Relaxed structures: P-6m2 NbN(10-10) on Fm-3m CaO(100)

11 cells of NbN(10-10) on 8 of CaO(100), with [2-42-3] along [011]; the film is strained by +3.6% and −4.8% in the plane and +0.1% along its normal. The learned potential PET-MAD placed the film on the substrate, for up to three pairs of terminations. DFT then relaxed up to 6 Å on each side of the interface, with the rest of the substrate held and the rest of the film rigid, and the same atoms of each slab alone.

The interface (64 Ca, 55 N, 55 Nb and 64 O atoms), relaxed in r2SCAN+rVV10:
238
Lattice="-6.7783 0 0 -3.3892 -13.5567 0 0 0 44.8" pbc="T T F"
Ca -8.472 -11.865 7.258
Ca -5.083 -11.865 7.258
O -6.779 -10.171 7.288
O -3.39 -10.171 7.288
Ca -8.472 -8.476 7.258
Ca -5.083 -8.476 7.258
O -6.779 -6.781 7.288
O -3.39 -6.781 7.288
Ca -5.083 -5.087 7.258
Ca -1.694 -5.087 7.258
O -6.779 -3.392 7.288
O -3.39 -3.392 7.288
Ca -5.083 -1.698 7.258
Ca -1.694 -1.698 7.258
O -3.39 -0.003 7.288
O -0.001 -0.003 7.288
O -8.474 -11.862 9.633
O -5.085 -11.862 9.633
Ca -6.778 -10.169 9.623
Ca -3.389 -10.169 9.623
O -8.474 -8.473 9.633
O -5.085 -8.473 9.633
Ca -6.778 -6.779 9.623
Ca -3.389 -6.779 9.623
O -5.085 -5.084 9.633
O -1.695 -5.084 9.633
Ca -6.778 -3.39 9.623
Ca -3.389 -3.39 9.623
O -5.085 -1.695 9.633
O -1.695 -1.695 9.633
Ca -6.778 -0.001 9.623
Ca -3.389 -0.001 9.623
Ca -8.473 -11.862 12.015
Ca -5.084 -11.862 12.015
O -6.778 -10.167 12.015
O -3.389 -10.167 12.015
Ca -8.473 -8.473 12.015
Ca -5.084 -8.473 12.015
O -6.778 -6.778 12.015
O -3.389 -6.778 12.015
Ca -5.084 -5.084 12.015
Ca -1.695 -5.084 12.015
O -6.778 -3.389 12.015
O -3.389 -3.389 12.015
Ca -5.084 -1.695 12.015
Ca -1.695 -1.695 12.015
O -3.389 0 12.015
O 0 0 12.015
O -8.473 -11.862 14.412
O -5.084 -11.862 14.412
Ca -6.778 -10.167 14.412
Ca -3.389 -10.167 14.412
O -8.473 -8.473 14.412
O -5.084 -8.473 14.412
Ca -6.778 -6.778 14.412
Ca -3.389 -6.778 14.412
O -5.084 -5.084 14.412
O -1.695 -5.084 14.412
Ca -6.778 -3.389 14.412
Ca -3.389 -3.389 14.412
O -5.084 -1.695 14.412
O -1.695 -1.695 14.412
Ca -3.389 0 14.412
Ca 0 0 14.412
Ca -8.473 -11.862 16.808
Ca -5.084 -11.862 16.808
O -6.778 -10.167 16.808
O -3.389 -10.167 16.808
Ca -8.473 -8.473 16.808
Ca -5.084 -8.473 16.808
O -6.778 -6.778 16.808
O -3.389 -6.778 16.808
Ca -5.084 -5.084 16.808
Ca -1.695 -5.084 16.808
O -6.778 -3.389 16.808
O -3.389 -3.389 16.808
Ca -5.084 -1.695 16.808
Ca -1.695 -1.695 16.808
O -3.389 0 16.808
O 0 0 16.808
O -8.473 -11.862 19.205
O -5.084 -11.862 19.205
Ca -6.778 -10.167 19.205
Ca -3.389 -10.167 19.205
O -8.473 -8.473 19.205
O -5.084 -8.473 19.205
Ca -6.778 -6.778 19.205
Ca -3.389 -6.778 19.205
O -5.084 -5.084 19.205
O -1.695 -5.084 19.205
Ca -6.778 -3.389 19.205
Ca -3.389 -3.389 19.205
O -5.084 -1.695 19.205
O -1.695 -1.695 19.205
Ca -3.389 0 19.205
Ca 0 0 19.205
O -6.779 -13.55 21.589
Ca -8.476 -11.87 21.595
Ca -5.087 -11.868 21.588
O -6.783 -10.17 21.601
O -3.388 -10.172 21.606
Ca -8.469 -8.466 21.59
Ca -5.081 -8.465 21.589
O -6.775 -6.776 21.582
O -3.389 -6.774 21.599
Ca -5.088 -5.09 21.593
Ca -1.697 -5.092 21.59
O -6.78 -3.392 21.601
O -3.393 -3.391 21.606
Ca -5.081 -1.687 21.591
Ca -1.692 -1.688 21.587
O -6.773 -0.001 21.592
O -8.516 -11.885 23.943
O -5.125 -11.846 23.897
O -8.421 -8.486 23.893
O -5.044 -8.435 23.894
O -5.136 -5.06 23.925
O -1.724 -5.118 23.911
O -5.033 -1.671 23.907
O -1.653 -1.694 23.884
Ca -6.768 -13.528 23.997
Ca -6.801 -10.154 23.966
Ca -3.404 -10.186 23.957
Ca -6.759 -6.78 23.991
Ca -3.368 -6.776 24.008
Ca -6.796 -3.413 23.965
Ca -3.418 -3.373 23.959
Ca -6.749 -0.028 23.999
N -6.89 -12.923 26.664
N -4.091 -11.649 26.736
N -8.114 -10.42 26.724
N -2.641 -7.966 26.724
N -6.614 -6.751 26.654
N -3.793 -5.517 26.702
N -7.793 -4.238 26.729
N -5.05 -3.058 26.736
N -6.334 -0.572 26.671
N -5.386 -9.237 26.762
N -2.326 -1.826 26.772
Nb -4.905 -13.519 27.327
Nb -8.904 -12.279 27.278
Nb -6.133 -11.059 27.347
Nb -7.374 -8.592 27.331
Nb -4.599 -7.365 27.325
Nb -1.823 -6.118 27.305
Nb -5.823 -4.893 27.296
Nb -4.296 -1.205 27.316
Nb -3.363 -9.819 27.389
Nb -3.056 -3.662 27.383
Nb -7.062 -2.425 27.365
N -8.296 -13.518 29.057
N -5.521 -12.293 29.081
N -9.516 -11.057 29.09
N -6.757 -9.825 29.093
N -3.985 -8.586 29.1
N -7.984 -7.351 29.07
N -5.216 -6.128 29.065
N -2.433 -4.898 29.089
N -6.439 -3.662 29.088
N -3.681 -2.429 29.101
N -0.897 -1.188 29.09
Nb -3.514 -12.902 29.923
Nb -7.526 -11.675 29.924
Nb -4.752 -10.441 29.934
Nb -8.752 -9.204 29.932
Nb -5.984 -7.973 29.926
Nb -3.209 -6.741 29.924
Nb -7.213 -5.51 29.922
Nb -4.447 -4.281 29.93
Nb -1.667 -3.044 29.935
Nb -5.672 -1.809 29.928
Nb -2.904 -0.579 29.926
N -6.906 -12.903 31.644
N -4.133 -11.671 31.644
N -8.138 -10.439 31.644
N -5.365 -9.206 31.644
N -2.592 -7.974 31.644
N -6.597 -6.741 31.644
N -3.824 -5.509 31.644
N -7.83 -4.276 31.644
N -5.057 -3.044 31.644
N -2.284 -1.812 31.644
N -6.289 -0.579 31.644
Nb -4.906 -13.52 32.49
Nb -8.911 -12.288 32.49
Nb -6.138 -11.055 32.49
Nb -3.365 -9.823 32.49
Nb -7.371 -8.59 32.49
Nb -4.598 -7.358 32.49
Nb -1.825 -6.125 32.49
Nb -5.83 -4.893 32.49
Nb -3.057 -3.661 32.49
Nb -7.062 -2.428 32.49
Nb -4.29 -1.196 32.49
N -8.294 -13.52 34.202
N -5.521 -12.287 34.202
N -9.527 -11.055 34.202
N -6.754 -9.822 34.202
N -3.981 -8.59 34.202
N -7.986 -7.357 34.202
N -5.213 -6.125 34.202
N -2.44 -4.893 34.202
N -6.446 -3.66 34.202
N -3.673 -2.428 34.202
N -0.9 -1.195 34.202
Nb -3.517 -12.905 35.056
Nb -7.522 -11.672 35.056
Nb -4.749 -10.44 35.056
Nb -8.755 -9.207 35.056
Nb -5.982 -7.975 35.056
Nb -3.209 -6.742 35.056
Nb -7.214 -5.51 35.056
Nb -4.441 -4.277 35.056
Nb -1.668 -3.045 35.056
Nb -5.674 -1.813 35.056
Nb -2.901 -0.58 35.056
N -6.906 -12.905 36.76
N -4.133 -11.673 36.76
N -8.138 -10.44 36.76
N -5.365 -9.208 36.76
N -2.592 -7.975 36.76
N -6.597 -6.743 36.76
N -3.824 -5.511 36.76
N -7.83 -4.278 36.76
N -5.057 -3.046 36.76
N -2.284 -1.813 36.76
N -6.289 -0.581 36.76
Nb -4.903 -13.52 37.584
Nb -8.909 -12.287 37.584
Nb -6.136 -11.055 37.584
Nb -3.363 -9.822 37.584
Nb -7.368 -8.59 37.584
Nb -4.595 -7.357 37.584
Nb -1.822 -6.125 37.584
Nb -5.828 -4.893 37.584
Nb -3.055 -3.66 37.584
Nb -7.06 -2.428 37.584
Nb -4.287 -1.195 37.584

The strained slab of P-6m2 NbN(10-10) alone (55 N and 55 Nb atoms), relaxed in r2SCAN+rVV10:
110
Lattice="-6.7783 0 0 -3.3892 -13.5567 0 0 0 24" pbc="T T F"
N -6.908 -12.902 6.576
N -4.135 -11.67 6.576
N -8.14 -10.438 6.576
N -5.367 -9.205 6.576
N -2.594 -7.973 6.576
N -6.6 -6.74 6.576
N -3.827 -5.508 6.576
N -7.832 -4.276 6.576
N -5.059 -3.043 6.576
N -2.286 -1.811 6.576
N -6.292 -0.578 6.576
Nb -4.905 -13.518 7.182
Nb -8.911 -12.286 7.182
Nb -6.138 -11.054 7.182
Nb -3.365 -9.821 7.182
Nb -7.37 -8.589 7.182
Nb -4.597 -7.356 7.182
Nb -1.824 -6.124 7.182
Nb -5.83 -4.892 7.182
Nb -3.057 -3.659 7.182
Nb -7.062 -2.427 7.182
Nb -4.289 -1.194 7.182
N -8.294 -13.518 8.939
N -5.521 -12.286 8.939
N -9.527 -11.053 8.939
N -6.754 -9.821 8.939
N -3.981 -8.589 8.939
N -7.986 -7.356 8.939
N -5.213 -6.124 8.939
N -2.44 -4.891 8.939
N -6.446 -3.659 8.939
N -3.673 -2.426 8.939
N -0.9 -1.194 8.939
Nb -3.518 -12.902 9.784
Nb -7.524 -11.67 9.784
Nb -4.751 -10.437 9.784
Nb -8.756 -9.205 9.784
Nb -5.983 -7.972 9.784
Nb -3.21 -6.74 9.784
Nb -7.216 -5.508 9.784
Nb -4.443 -4.275 9.784
Nb -1.67 -3.043 9.784
Nb -5.675 -1.81 9.784
Nb -2.902 -0.578 9.784
N -6.906 -12.902 11.503
N -4.133 -11.669 11.503
N -8.139 -10.437 11.503
N -5.366 -9.204 11.503
N -2.593 -7.972 11.503
N -6.598 -6.739 11.503
N -3.825 -5.507 11.503
N -7.831 -4.274 11.503
N -5.058 -3.042 11.503
N -2.285 -1.81 11.503
N -6.29 -0.577 11.503
Nb -4.907 -13.518 12.349
Nb -8.912 -12.286 12.349
Nb -6.139 -11.053 12.349
Nb -3.366 -9.821 12.349
Nb -7.371 -8.588 12.349
Nb -4.598 -7.356 12.349
Nb -1.825 -6.123 12.349
Nb -5.831 -4.891 12.349
Nb -3.058 -3.659 12.349
Nb -7.063 -2.426 12.349
Nb -4.29 -1.194 12.349
N -8.295 -13.518 14.061
N -5.522 -12.285 14.061
N -9.527 -11.053 14.061
N -6.754 -9.82 14.061
N -3.982 -8.588 14.061
N -7.987 -7.356 14.061
N -5.214 -6.123 14.061
N -2.441 -4.891 14.061
N -6.446 -3.658 14.061
N -3.673 -2.426 14.061
N -0.9 -1.193 14.061
Nb -3.518 -12.903 14.915
Nb -7.523 -11.67 14.915
Nb -4.75 -10.438 14.915
Nb -8.755 -9.205 14.915
Nb -5.982 -7.973 14.915
Nb -3.21 -6.74 14.915
Nb -7.215 -5.508 14.915
Nb -4.442 -4.276 14.915
Nb -1.669 -3.043 14.915
Nb -5.674 -1.811 14.915
Nb -2.901 -0.578 14.915
N -6.906 -12.903 16.619
N -4.133 -11.671 16.619
N -8.139 -10.438 16.619
N -5.366 -9.206 16.619
N -2.593 -7.974 16.619
N -6.598 -6.741 16.619
N -3.825 -5.509 16.619
N -7.831 -4.276 16.619
N -5.058 -3.044 16.619
N -2.285 -1.811 16.619
N -6.29 -0.579 16.619
Nb -4.904 -13.518 17.443
Nb -8.91 -12.285 17.443
Nb -6.137 -11.053 17.443
Nb -3.364 -9.82 17.443
Nb -7.369 -8.588 17.443
Nb -4.596 -7.356 17.443
Nb -1.823 -6.123 17.443
Nb -5.829 -4.891 17.443
Nb -3.055 -3.658 17.443
Nb -7.061 -2.426 17.443
Nb -4.288 -1.193 17.443
